Relaxed structures: AgCa on amorphous HfO2

The learned potential PET-MAD made the oxide and the electrode by melting and quenching. DFT then relaxed the atoms toward forces of 0.1 eV/Å.

A periodic stack of oxide and electrode (Ag20Ca20Hf42O84), relaxed in r2SCAN:
166
Lattice="10.5 0 0 0 10.5 0 0 0 25.2637" pbc="T T T"
Hf 9.163 0.542 0.016
O 8.927 2.537 0.064
Hf 4.475 5.563 0.144
O 0.334 9.656 0.125
Hf 7.626 6.651 0.475
O 7.255 0.098 0.673
O 1.484 1.993 0.852
O 0.837 7.392 1.297
O 0.836 4.426 1.54
O 6.096 5.575 1.486
O 5.101 9.523 1.501
O 3.786 4.237 1.599
O 3.813 6.889 1.697
O 9.065 5.975 1.849
O 2.328 9.823 1.907
O 9.382 0.188 2.106
O 7.43 7.964 2.143
Hf 0.52 9.2 2.327
Hf 2.272 3.078 2.413
Hf 7.064 9.976 2.594
Hf 3.742 8.657 2.751
Hf 0.609 6.024 2.856
O 6.162 1.242 3.049
Hf 4.738 5.523 3.063
Hf 8.206 6.555 3.544
O 9.85 7.871 3.516
O 3.228 1.688 3.61
O 1.867 7.768 3.636
O 0.756 2.324 3.695
O 2.173 4.857 3.731
Hf 9.404 1.454 3.87
O 5.586 9.404 3.928
O 6.562 5.519 4.125
O 8.171 2.998 4.343
O 4.545 3.938 4.279
O 4.39 7.199 4.309
O 0.331 10.206 4.287
O 9.751 5.362 4.362
Hf 4.921 0.843 4.479
O 3.204 9.888 4.547
O 8.173 10.424 4.457
Hf 1.849 0.963 5.106
O 7.756 7.819 5.143
Hf 6.414 3.823 5.288
Hf 9.449 8.925 5.368
Hf 2.876 4.301 5.611
Hf 5.741 8.155 5.587
Hf 2.407 8.221 5.669
Hf 9.632 3.818 5.792
O 9.955 1.764 5.853
O 5.854 1.975 5.884
O 2.939 2.308 6.183
O 0.974 4.239 6.336
O 0.485 7.923 6.284
O 2.712 6.211 6.363
O 7.799 4.103 6.732
O 4.795 4.561 6.707
O 2.007 10.101 6.719
Ca 7.763 0.985 6.847
O 8.922 9.581 7.164
O 6.167 7.078 7.274
Ca 0.775 6.087 7.653
Hf 4.347 6.369 7.684
Ca 4.531 2.603 7.897
Ca 3.853 9.743 8.236
Ca 0.371 9.805 8.313
Ca 7.411 8.492 8.587
Ca 7.73 4.686 8.905
Ag 9.004 1.963 9.684
Ag 2.523 7.213 9.786
Ag 6.393 0.847 9.999
Ag 3.683 4.678 10.033
Ag 3.556 1.503 10.624
Ca 0.984 3.498 10.609
Ag 5.531 6.776 10.559
Ag 8.814 10.002 10.849
Ag 5.879 3.353 11.135
Ag 0.851 0.577 11.267
Ca 10.059 7.172 11.318
Ca 3.182 9.099 11.948
Ag 7.567 5.532 12.154
Ag 2.153 5.857 12.345
Ag 3.595 3.31 12.741
Ca 8.325 2.191 12.92
Ca 6.95 8.804 12.917
Ag 5.293 1.054 13.091
Ag 10.208 9.566 13.291
Ag 10.198 4.869 13.479
Ca 4.874 5.916 13.729
Ca 1.89 1.264 14.344
Ag 8.986 7.253 14.633
Ag 4.184 9.082 14.8
Ag 2.279 4.393 14.904
Ag 7.576 4.861 14.904
Ca 1.513 7.534 15.09
Ag 6.362 10.495 15.52
Ca 5.356 2.787 15.859
Ca 9.251 10.243 16.12
Ca 10.137 4.214 16.46
Ca 6.595 6.999 17.159
Ca 3.202 10.436 17.801
O 5.369 1.832 17.88
O 8.755 0.076 18.348
Hf 6.706 0.157 18.487
O 0.512 4.814 18.481
O 6.756 8.735 18.605
O 8.005 6.397 18.989
O 5.323 6.641 19.091
Hf 1.559 3.176 19.229
O 3.451 3.99 19.232
Hf 10.393 10.219 19.397
O 2.877 1.56 19.547
O 4.817 10.446 19.631
Hf 4.79 2.336 19.657
Hf 9.784 5.93 19.678
O 10.415 8.021 19.756
O 1.904 9.591 19.811
O 0.217 1.668 19.883
O 5.878 4.047 20.111
O 6.859 1.542 20.171
Hf 6.847 7.565 20.212
O 9.253 4.126 20.3
Hf 4.4 5.467 20.339
Hf 7.573 3.382 20.904
Hf 3.274 0.065 21.009
O 2.641 6.272 20.959
Hf 1.479 7.89 21.064
O 1.471 3.377 21.22
O 7.364 9.405 21.255
O 10.065 10.317 21.439
O 0.318 6.001 21.532
O 8.489 7.055 21.529
O 5.434 6.92 21.669
O 4.694 1.437 21.776
O 3.248 8.723 21.805
Hf 0.14 1.898 21.982
O 3.877 4.286 22.089
Hf 6.773 0.731 22.196
O 8.506 2.029 22.283
O 7.687 4.677 22.437
Hf 8.99 8.878 22.444
O 2.088 0.876 22.536
Hf 1.881 4.877 22.531
O 0.555 8.266 22.846
Hf 9.286 5.794 23.037
O 10.342 3.792 23.065
Hf 4.546 7.875 23.169
Hf 4.339 2.77 23.346
O 5.521 9.644 23.327
O 8.27 10.297 23.606
O 0.201 1.377 24.033
Hf 7.402 3.357 23.965
O 3.142 6.497 23.988
O 6.234 1.609 24.052
O 2.379 3.58 24.08
O 0.66 5.787 24.18
O 8.751 7.522 24.15
O 5.489 4.06 24.448
O 2.898 9.085 24.472
O 5.762 7.032 24.639
Hf 1.962 0.45 24.651
Hf 1.37 7.689 24.659
O 3.813 1.275 24.829
O 8.332 5.031 24.775
Hf 0.416 3.463 25.037
Hf 5.387 0.039 25.09

A periodic stack of oxide and electrode (Ag20Ca20Hf42O84), relaxed in r2SCAN:
166
Lattice="10.5 0 0 0 10.5 0 0 0 24.6938" pbc="T T T"
O 6.937 8.531 0.021
Hf 5.53 3.084 0.054
O 9.604 7.55 0.11
Hf 7.514 0.056 0.344
O 4.624 1.17 0.276
Hf 2.716 7.297 0.659
O 1.181 5.652 0.833
O 7.228 1.963 0.88
O 9.402 9.857 0.929
O 3.842 9.053 0.979
O 3.852 3.335 1.385
O 2.251 0.962 1.549
Hf 5.515 8.093 1.555
Hf 0.186 1.069 1.744
O 10.016 3.023 1.657
O 6.872 6.503 1.662
O 4.088 6.427 1.934
O 6.312 9.975 1.941
O 6.084 3.825 2.055
Hf 4.032 1.395 2.244
O 1.622 8.098 2.161
Hf 10.062 8.16 2.159
Hf 0.319 4.687 2.381
O 9.458 6.151 2.435
Hf 7.468 2.591 2.913
Hf 4.297 4.643 2.86
O 8.635 0.814 2.966
O 0.321 10.02 3.124
O 8.343 8.366 3.168
O 2.216 4.765 3.353
O 5.968 1.403 3.64
O 0.764 1.954 3.638
Hf 7.591 6.329 3.594
O 5.909 8.073 3.725
O 3.556 10.486 3.666
O 8.191 4.332 3.76
Hf 7.146 9.942 3.818
O 3.684 2.654 3.916
Hf 2 9.181 4.081
O 0.409 7.587 4.276
O 5.655 5.312 4.363
O 3.103 7.431 4.575
O 0.236 4.648 4.668
Hf 9.962 0.82 4.814
Hf 1.85 3.099 4.919
O 8.287 2.117 5.029
Hf 1.668 6.127 5.194
Hf 4.436 1.109 5.365
O 8.454 6.733 5.355
Hf 4.783 8.24 5.449
O 8.584 9.821 5.397
O 5.938 10.055 5.517
Hf 9.048 3.858 5.611
O 0.723 9.818 5.596
Hf 9.724 8.138 5.94
O 3.388 9.583 5.921
O 2.731 4.629 6.071
O 2.643 1.705 6.183
O 5.13 2.829 6.256
Hf 5.63 4.745 6.385
O 5.162 6.834 6.747
O 7.515 4.473 6.757
O 0.835 7.016 6.752
Ca 7.503 0.381 7.211
Ca 1.944 10.325 7.433
Ag 10.365 2.257 7.522
Ca 3.201 3.137 7.92
Ag 8.647 8.315 8.746
Ag 4.758 0.049 8.821
Ca 8.266 4.418 8.906
Ca 0.835 6.761 8.935
Ca 5.108 7.296 8.938
Ag 5.245 4.436 9.616
Ag 6.489 1.94 9.723
Ag 0.692 3.034 10.039
Ca 10.252 0.142 10.239
Ag 2.842 9.155 10.288
Ag 2.684 4.813 10.847
Ag 7.783 6.705 10.834
Ca 6.765 9.623 11.305
Ag 10.154 5.191 11.386
Ca 3.906 1.677 11.508
Ca 8.005 2.875 12.131
Ca 5.011 6.041 12.49
Ca 1.531 7.59 12.562
Ag 4.156 9.27 12.762
Ca 1.196 3.331 13.402
Ca 8.578 6.195 13.758
Ag 6.404 1.019 13.937
Ag 6.353 8.259 14.249
Ag 6.018 3.798 14.432
Ca 9.188 9.995 14.479
Ag 2.174 10.23 14.732
Ag 3.802 2.075 15.037
Ag 3.521 4.861 15
Ag 3.494 7.68 15.101
Ag 0.606 7.793 15.389
Ca 8.546 3.138 15.846
Ca 5.266 10.14 16.241
Ag 9.084 6.27 16.546
Ca 1.33 5.01 17.165
Ca 5.929 6.511 17.269
Hf 3.607 2.093 18.011
O 1.741 2.821 17.956
Ca 2.119 9.04 17.993
O 8.929 2.727 18.054
O 6.599 10.233 18.132
O 3.787 0.184 18.334
O 5.587 2.563 18.297
O 4.71 5.181 18.7
O 1.965 6.504 18.705
O 4.49 8.114 18.726
O 0.57 0.275 18.762
Hf 7.343 1.566 18.783
Hf 8.542 4.81 19.025
Hf 0.228 2.228 19.073
O 0.015 4.604 19.116
O 7.322 6.471 19.111
Hf 5.305 9.81 19.506
O 9.685 7.868 19.697
Hf 3.651 6.582 19.786
O 7.365 3.411 19.993
Hf 5.271 3.841 20.01
O 8.847 0.824 20.118
O 3.631 2.616 20.09
Hf 0.658 6.384 20.309
O 1.702 8.687 20.252
Hf 10.326 9.688 20.332
O 6.165 0.977 20.441
Hf 7.966 7.44 20.801
O 0.944 2.281 20.912
O 6.357 8.775 20.889
O 8.878 5.57 20.992
O 3.724 4.905 21.098
O 6.122 5.047 21.454
O 1.181 4.885 21.596
O 4.308 7.384 21.624
Hf 2.575 3.326 21.834
Hf 7.601 1.13 21.947
O 8.89 9.064 21.862
O 9.032 2.701 22.108
Hf 2.355 8.142 22.133
O 0.676 10.233 22.078
O 0.391 7.304 22.31
Hf 7.797 4.285 22.365
O 7.156 7.035 22.685
Hf 0.24 1.756 22.821
O 6.587 2.621 22.837
O 3.841 9.564 22.805
O 2.535 1.553 22.873
Hf 4.724 5.633 22.866
Hf 5.667 8.655 22.88
O 6.508 10.472 23.229
O 4.079 3.809 23.377
O 8.954 0.578 23.474
O 0.988 3.46 23.544
Hf 0.628 5.455 23.485
O 2.608 6.358 23.46
Hf 10.137 9.232 23.594
O 9.078 5.155 23.733
O 6.467 4.888 24.059
O 1.679 8.774 24.113
Hf 2.844 0.194 24.273
O 4.891 7.199 24.257
O 0.712 0.601 24.471
Hf 7.797 6.561 24.568

A periodic stack of oxide and electrode (Ag20Ca20Hf42O84), relaxed in r2SCAN:
166
Lattice="10.5 0 0 0 10.5 0 0 0 24.1485" pbc="T T T"
Hf 8.663 6.773 0.015
Hf 3.086 10.254 0.038
O 1.369 0.988 0.115
Hf 1.026 4.032 0.14
O 6.842 0.552 0.261
O 7.511 5.128 0.825
O 2.229 5.759 0.823
Hf 6.282 9.197 0.809
O 10.093 5.543 0.892
O 9.812 8.218 1.048
O 4.735 5.121 1.05
O 2.761 3.353 1.224
O 8.548 2.093 1.322
O 5.252 2.294 1.44
Hf 1.134 7.447 1.437
O 4.908 7.607 1.506
O 7.445 7.652 1.549
Hf 0.003 1.096 1.55
O 4.612 10.179 1.709
O 0.155 3.157 1.754
O 2.146 9.231 1.791
Hf 6.233 6.04 2.097
Hf 6.832 1.431 2.243
Hf 8.871 4.182 2.167
Hf 3.615 1.484 2.614
Hf 3.233 4.888 2.628
O 7.294 9.927 2.589
O 1.576 1.236 2.806
Hf 3.757 8.742 2.942
O 2.708 6.992 3.031
Hf 8.886 8.484 3.009
O 7.152 3.345 3.139
O 10.049 10.178 3.087
O 7.964 5.927 3.23
O 0.139 7.318 3.253
O 3.945 3.263 3.576
O 5.016 5.563 3.723
O 5.577 1.358 3.911
O 9.687 4.389 3.963
O 1.816 4.84 4.111
O 3.413 10.38 4.106
O 5.254 8.426 4.4
Hf 1.058 0.311 4.564
Hf 5.677 3.553 4.635
O 10.05 1.782 4.801
Hf 1.439 6.878 4.779
O 8.579 7.813 4.925
Hf 8.673 5.742 5.145
O 1.442 8.888 5.195
O 2.033 2.024 5.284
Hf 0.596 3.635 5.278
Hf 5.506 10.319 5.262
O 6.7 5.267 5.59
Hf 5.178 6.769 5.63
O 7.413 0.018 5.776
O 0.122 5.918 5.887
O 3.205 6.821 5.957
Hf 8.516 1.76 6.115
O 6.709 2.586 6.054
O 4.383 3.893 6.337
O 9.221 3.75 6.421
O 4.337 0.678 6.656
Hf 3.147 2.401 6.89
Ca 8.53 8.87 6.97
O 1.607 3.832 7.104
Ca 2.773 9.14 7.111
Ca 6.559 4.198 7.655
Ag 0.427 0.591 7.755
Ca 3.045 5.469 7.87
Ag 5.692 7.839 8.098
Ca 10.226 3.99 8.466
Ca 5.611 0.51 8.619
Ag 8.54 1.391 8.938
Ag 7.962 6.577 9.21
Ag 4.433 3.183 9.676
Ag 0.6 9.32 9.896
Ag 5.409 5.794 9.966
Ca 2.315 1.343 10.36
Ca 3.419 8.088 10.714
Ca 7.915 9.701 11.092
Ag 10.005 1.488 11.189
Ca 7.284 3.165 11.325
Ca 10.174 6.743 11.292
Ag 4.936 0.298 11.636
Ag 3.806 4.607 11.975
Ca 6.102 6.731 12.755
Ca 0.795 3.717 12.996
Ca 0.909 9.774 13.069
Ag 3.615 2.076 13.375
Ag 2.559 6.655 13.41
Ag 8.445 4.966 13.829
Ag 4.138 9.068 13.763
Ag 9.239 1.324 13.855
Ag 5.851 3.885 14.043
Ag 8.427 8.735 14.061
Ag 10.444 6.822 14.396
Ca 6.286 0.769 14.452
Ag 1.331 1.546 15.116
Ag 3.684 0.366 15.923
Ca 3.41 3.686 16.024
Ca 5.867 8.007 16.184
Ca 2.322 8.09 16.174
Ca 9.27 3.175 16.423
Ca 9.654 10.219 16.582
O 4.068 7.556 17.65
O 1.775 3.443 17.723
O 1.14 7.038 17.726
O 4.763 4.241 17.757
O 1.203 9.998 17.784
O 9.667 4.878 17.887
O 6.741 6.503 17.888
O 7.458 3.146 18.09
O 6.169 9.315 18.083
O 9.909 1.614 18.248
Hf 1.5 1.48 18.289
O 9.187 8.837 18.291
Hf 1.094 5.169 18.535
Hf 7.88 5.018 18.734
Hf 4.73 6.017 18.768
Hf 4.28 9.348 18.82
O 3.793 0.995 18.955
Hf 7.503 8.156 19.035
Hf 0.594 8.505 18.998
Hf 5.226 2.716 19.056
O 2.982 5.409 19.501
Hf 8.478 2.094 19.669
O 2.507 8.76 19.907
O 6.593 1.627 19.976
O 8.474 6.541 19.971
O 5.46 7.546 20.023
O 5.997 4.697 20.059
O 0.733 4.262 20.301
O 0.664 6.835 20.317
O 1.495 1.427 20.365
O 8.59 3.932 20.444
O 3.932 2.968 20.608
O 7.529 9.15 20.785
O 4.736 9.934 20.791
O 0.05 9.381 20.882
Hf 3.429 0.979 21.08
Hf 9.862 5.556 21.3
O 9.094 1.2 21.428
Hf 2.566 4.615 21.374
Hf 1.61 8.14 21.787
Hf 5.832 8.524 21.789
O 3.046 6.64 21.891
Hf 6.359 4.802 22.074
Hf 8.991 9.435 22.172
O 2.154 10.207 22.245
Hf 0.592 1.384 22.336
O 8.203 5.532 22.533
O 0.93 5.246 22.611
O 9.929 7.54 22.589
O 2.115 2.917 22.68
O 5.708 6.62 22.716
O 4.221 4.597 22.754
O 4.193 1.13 22.983
O 6.495 3.038 22.982
Hf 8.096 1.776 23.338
O 10 2.871 23.259
O 7.439 8.5 23.299
O 4.7 8.904 23.458
O 9.636 0.208 23.649
Hf 3.906 6.6 23.783
O 2.186 8.048 23.788
Hf 4.252 2.853 23.994

A periodic stack of oxide and electrode (Ag20Ca20Hf42O84), relaxed in r2SCAN:
166
Lattice="10.5 0 0 0 10.5 0 0 0 24.6899" pbc="T T T"
O 9.184 8.852 0.029
O 4.971 0.358 0.13
O 9.81 0.711 0.169
Hf 3.663 2.002 0.348
Hf 3.85 7.171 0.468
Hf 7.792 7.435 0.478
O 2.022 0.969 1.021
O 9.053 3.191 1.022
O 4.72 5.383 1.041
O 9.694 6.491 0.962
O 5.79 7.853 1.044
O 7.406 0.242 1.209
O 2.122 6.345 1.253
O 7.38 5.564 1.577
O 3.561 8.912 1.586
O 0.871 9.391 1.578
Hf 5.53 9.764 1.748
O 6.092 3.24 1.815
Hf 9.406 9.744 1.895
O 3.27 3.142 1.98
Hf 7.803 2.081 2.141
Hf 9.43 4.984 2.282
O 7.973 8.361 2.398
O 4.178 0.788 2.531
Hf 2.796 5.038 2.689
Hf 2.395 10.24 2.668
O 0.717 4.123 2.822
Hf 5.82 5.303 3.012
O 9.271 0.889 3.055
O 4.221 6.57 3.154
O 8.414 3.63 3.465
Hf 4.593 2.63 3.603
O 9.533 6.373 3.761
O 10.081 8.96 3.772
O 5.613 9.339 3.778
O 6.635 1.574 3.868
O 1.366 0.967 4.18
O 1.929 6.152 4.317
Hf 0.837 2.964 4.436
Hf 8.135 7.807 4.379
O 2.573 8.853 4.352
O 2.799 3.648 4.626
O 5.91 3.997 4.649
O 6.423 6.775 4.572
Hf 4.406 7.897 4.676
Hf 0.73 7.645 4.912
Hf 9.811 0.122 4.995
O 4.356 1.326 5.226
O 7.983 9.728 5.207
Hf 7.703 2.939 5.255
Hf 5.997 0.198 5.418
O 9.642 2.091 5.407
O 0.57 4.274 5.959
O 9.332 7.366 6.045
O 4.042 6.51 6.124
O 0.546 9.523 6.141
Ca 2.677 0.059 6.155
O 8.138 4.579 6.234
Hf 2.473 5.22 6.166
O 4.789 9.263 6.27
O 7.017 1.564 6.582
Ca 6.036 5.452 6.551
O 1.147 6.697 6.746
Hf 9.73 5.546 6.893
Ca 0.036 8.662 8.203
Ca 4.617 8.373 8.377
Ca 7.551 1.786 8.801
Ag 7.543 7.04 8.821
Ca 3.578 2.485 9.1
Ag 9.006 4.798 9.519
Ag 2.3 10.292 9.552
Ag 0.463 2.254 9.825
Ag 7.699 9.524 9.943
Ca 1.439 5.231 10.081
Ca 5.798 5.03 10.163
Ag 4.922 0.049 10.583
Ag 5.969 7.818 11.325
Ag 9.852 0.148 11.354
Ca 9.219 7.323 11.748
Ag 5.521 2.496 11.909
Ca 8.87 3.162 12.058
Ag 3.422 4.453 12.198
Ca 2.974 8.016 12.334
Ca 2.207 1.363 12.482
Ca 6.948 10.25 13.069
Ca 6.03 5.46 13.562
Ag 1.083 4.154 13.849
Ag 0.21 9.41 13.766
Ag 6.857 2.542 14.527
Ag 4.046 2.98 14.623
Ag 8.106 7.534 14.627
Ag 3.252 5.928 14.738
Ag 0.415 6.761 14.698
Ag 8.899 4.773 14.756
Ag 5.237 8.188 14.866
Ca 9.785 1.633 15.045
Ag 2.225 1.118 15.844
Ca 2.338 8.528 16.465
Ca 5.23 0.536 16.794
Ca 2.045 4.063 16.848
O 9.326 1.079 17.115
Ca 5.883 4.248 17.115
Ca 8.714 9.158 17.095
O 0.537 9.006 17.953
O 7.974 4.098 18.215
Hf 0.484 0.624 18.26
O 5.985 2.167 18.326
O 3.868 4.071 18.386
Hf 8.106 2.135 18.5
O 3.539 7.814 18.454
O 1.55 5.58 18.597
O 6.39 9.367 18.681
O 5.85 5.884 18.805
O 3.936 0.404 18.883
O 8.762 7.588 18.855
Hf 0.33 7.193 19.055
Hf 3.818 5.949 19.248
O 10.05 2.434 19.317
O 8.974 10.489 19.273
Hf 7.733 5.688 19.447
Hf 4.264 2.38 19.481
Hf 4.558 9.149 19.605
Hf 0.916 3.974 20.006
O 0.951 0.422 20.239
O 9.887 5.49 20.171
Hf 7.781 9.055 20.159
O 7.668 1.854 20.502
O 1.206 7.817 20.603
O 2.431 2.828 20.855
O 2.622 5.393 20.942
O 4.462 7.146 20.861
O 4.976 3.664 20.986
O 7.534 7.157 21.007
Hf 9.627 1.196 21.098
O 7.494 4.554 21.081
O 5.952 9.213 21.239
O 3.263 9.471 21.283
O 4.487 1.228 21.429
Hf 2.373 0.888 21.563
O 10.078 3.245 21.759
O 8.792 9.889 21.792
Hf 2.631 7.53 21.943
Hf 6.582 2.731 21.969
Hf 9.113 5.138 22.274
Hf 6.058 7.234 22.368
Hf 3.558 4.269 22.489
O 0.63 1.024 22.743
O 10.083 6.803 22.682
Hf 4.927 10.204 22.839
O 6.609 0.897 22.922
O 5.17 5.515 23.091
O 4.325 8.153 23.338
O 2.966 0.308 23.45
O 7.853 3.563 23.426
O 2.646 6.01 23.431
O 7.493 6.117 23.632
O 6.879 8.717 23.594
Hf 8.201 10.395 23.64
O 2.57 3.034 23.69
O 5.144 3.085 23.744
O 1.609 8.346 23.676
Hf 9.873 2.602 23.837
O 10.466 4.595 23.872
Hf 0.681 6.448 24.273
Hf 1.175 10.225 24.35
Hf 6.283 4.553 24.625

A periodic stack of oxide and electrode (Ag20Ca20Hf42O84), relaxed in r2SCAN:
166
Lattice="10.5 0 0 0 10.5 0 0 0 25.7118" pbc="T T T"
Hf 5.926 4.162 0.104
Hf 4.49 0.217 0.421
Hf 1.03 1.489 0.428
O 7.735 5.475 0.627
O 5.702 2.185 0.736
Hf 2.034 4.633 0.706
Hf 10.163 8.782 0.664
Hf 7.7 1.34 0.793
O 10.499 5.183 0.957
O 9.656 1.949 1.169
O 8.657 10.053 1.302
O 0.917 10.254 1.411
O 1.215 7.825 1.655
O 6.547 7.494 1.79
O 6.251 0.053 1.924
O 1.571 2.848 1.884
O 5.59 4.755 2.032
O 9.198 7.556 2.047
O 3.66 9.71 2.033
O 7.655 2.953 2.259
O 2.112 5.445 2.468
O 4.059 1.679 2.641
Hf 7.268 5.737 2.663
Hf 7.619 8.981 2.687
Hf 9.689 3.059 2.84
Hf 0.386 6.395 2.832
Hf 5.682 2.943 2.995
Hf 1.957 9.182 3.019
O 9.212 5.07 3.332
Hf 4.79 10.463 3.706
Hf 2.586 2.506 3.88
O 1.346 0.404 3.994
O 8.99 1.757 4.215
O 4.192 3.714 4.221
O 0.916 7.789 4.239
O 8.929 9.399 4.199
O 0.637 3.23 4.266
O 7.54 7.014 4.259
O 6.32 9.284 4.289
O 6.147 1.533 4.393
O 6.928 4.383 4.376
O 3.54 8.953 4.505
Hf 10.159 0.257 5.075
Hf 8.494 5.442 5.383
O 0.054 5.514 5.547
Hf 7.53 2.086 5.705
Hf 7.65 8.72 5.782
O 2.508 3.096 5.964
Hf 4.142 7.871 6.142
Hf 0.495 3.552 6.34
O 8.862 3.622 6.271
Hf 4.454 3.978 6.252
O 8.133 0.264 6.384
Hf 0.456 7.368 6.418
O 4.65 5.892 6.493
O 8.754 7.144 6.489
O 0.039 9.338 6.471
O 0.289 1.536 6.589
O 2.373 7.13 6.658
O 6.15 3.079 6.832
O 5.985 8.478 6.838
Ca 2.645 0.965 6.891
Ca 9.875 0.049 8.338
Ca 3.252 6.151 8.726
Ag 2.816 9.155 8.747
Ca 5.768 9.277 8.94
Ag 3.398 3.186 8.955
Ca 6.553 3.264 9.068
Ag 0.816 4.492 9.123
Ag 0.434 7.483 9.45
Ag 1.813 1.01 9.979
Ag 8.28 8.161 10.161
Ag 4.667 1.286 10.529
Ag 6.133 6.03 10.7
Ag 9.976 2.524 10.761
Ca 9.241 5.435 11.395
Ag 1.755 6.168 11.486
Ca 8.052 0.423 11.672
Ca 2.822 9.119 11.862
Ca 2.401 3.2 12.127
Ag 10.188 8.293 12.303
Ag 0.524 0.616 12.584
Ca 6.157 3.463 12.8
Ag 4.179 5.963 12.9
Ca 6.719 7.918 13.047
Ag 5.108 0.347 13.053
Ca 9.878 2.897 14.503
Ca 1.513 6.396 14.547
Ag 7.333 0.409 14.726
Ag 8.851 6.533 14.71
Ag 2.301 1.149 14.796
Ag 3.003 3.886 15.138
Ca 10.103 9.541 15.198
Ag 5.084 1.988 15.37
Ca 4.25 9.38 15.849
Ca 5.641 5.548 15.902
Ag 7.144 8.44 16.217
Ca 7.023 0.909 17.735
Ca 8.954 5.759 17.72
Ca 3.51 2.505 17.838
O 6.341 5.61 18.117
Ca 2.522 6.325 18.8
O 0.236 6.333 18.86
Hf 6.349 7.485 18.882
O 5.789 2.288 19.244
O 8.306 7.733 19.267
O 8.283 4.251 19.374
O 4.422 7.694 19.363
O 2.11 2.019 19.529
O 3.962 4.229 19.489
Hf 6.178 4.284 19.674
O 1.745 8.454 19.798
O 3.648 10.382 19.832
O 6.894 10.373 19.767
O 10.024 10.062 19.877
Hf 10.222 7.803 20.025
Hf 1.589 0.079 20.246
Hf 5.213 0.87 20.635
Hf 2.609 3.446 20.807
O 6.133 6.084 20.759
O 2.118 5.521 21.022
Hf 3.525 8.554 20.967
Hf 9.185 4.487 21.121
Hf 8.433 10.424 21.064
O 0.401 3.472 21.185
O 9.446 6.441 21.426
O 4.151 2.333 21.73
O 7.15 3.925 21.658
O 4.962 9.62 21.909
O 0.151 8.718 22.021
O 1.497 0.96 22.065
O 6.7 0.964 22.087
O 9.147 1.477 22.144
O 7.991 9.061 22.436
Hf 6.072 5.653 22.701
O 2.703 7.774 22.768
Hf 0.368 2.375 23.037
O 2.261 3.569 23.005
Hf 2.032 5.71 22.976
O 4.115 5.697 22.976
O 9.213 3.698 23.156
Hf 7.545 2.424 23.269
Hf 9.477 7.631 23.265
Hf 1.608 9.665 23.334
O 5.874 7.649 23.42
Hf 6.27 9.803 23.465
O 5.765 3.599 23.753
O 0.086 5.899 23.766
O 7.858 5.991 23.844
Hf 3.94 2.576 23.908
O 4.969 0.838 24.128
O 0.445 0.72 24.333
Hf 3.943 7.488 24.469
O 0.438 8.464 24.522
O 7.542 0.728 24.557
O 3.139 9.353 24.761
O 0.583 3.334 24.984
Hf 9.348 4.737 25.024
O 8.56 8.242 25.021
O 2.502 6.19 25.067
O 7.856 3.206 25.215
O 5.31 6.056 25.278
O 2.946 1.456 25.431
O 5.617 9.033 25.377
O 3.816 3.87 25.532
Hf 6.897 7.272 25.494
